Relaxed structures from a DFT study of gaseous Sn(NH2)3; name: triamidotin

They can include metastable forms and fragments. An ion may have rearranged or come apart. Learned potentials proposed many of the starting structures.

The neutral form of Sn(NH2)3 (6 H, 3 N and 1 Sn atoms, doublet), relaxed in ωB97X-D3(BJ):
10
pbc="F F F"
Sn 0.359 -0.625 0.037
N 1.205 0.799 -1.151
H 2.197 0.703 -1.326
H 0.731 0.892 -2.042
N 0.113 0.342 1.814
H 0.735 1.136 1.911
H 0.192 -0.228 2.647
N -1.542 -0.756 -0.684
H -2.239 -0.698 0.05
H -1.749 -1.564 -1.257

The anion of Sn(NH2)3 (6 H, 3 N and 1 Sn atoms, charge -1, singlet), relaxed in ωB97X-D3(BJ):
10
pbc="F F F"
Sn 0.534 -0.929 0.053
N 1.274 0.791 -0.959
H 2.097 0.571 -1.511
H 0.555 1.065 -1.625
N -0.027 0.204 1.765
H 0.359 1.137 1.632
H 0.406 -0.16 2.608
N -1.398 -0.727 -0.818
H -1.999 -0.321 -0.103
H -1.8 -1.632 -1.042
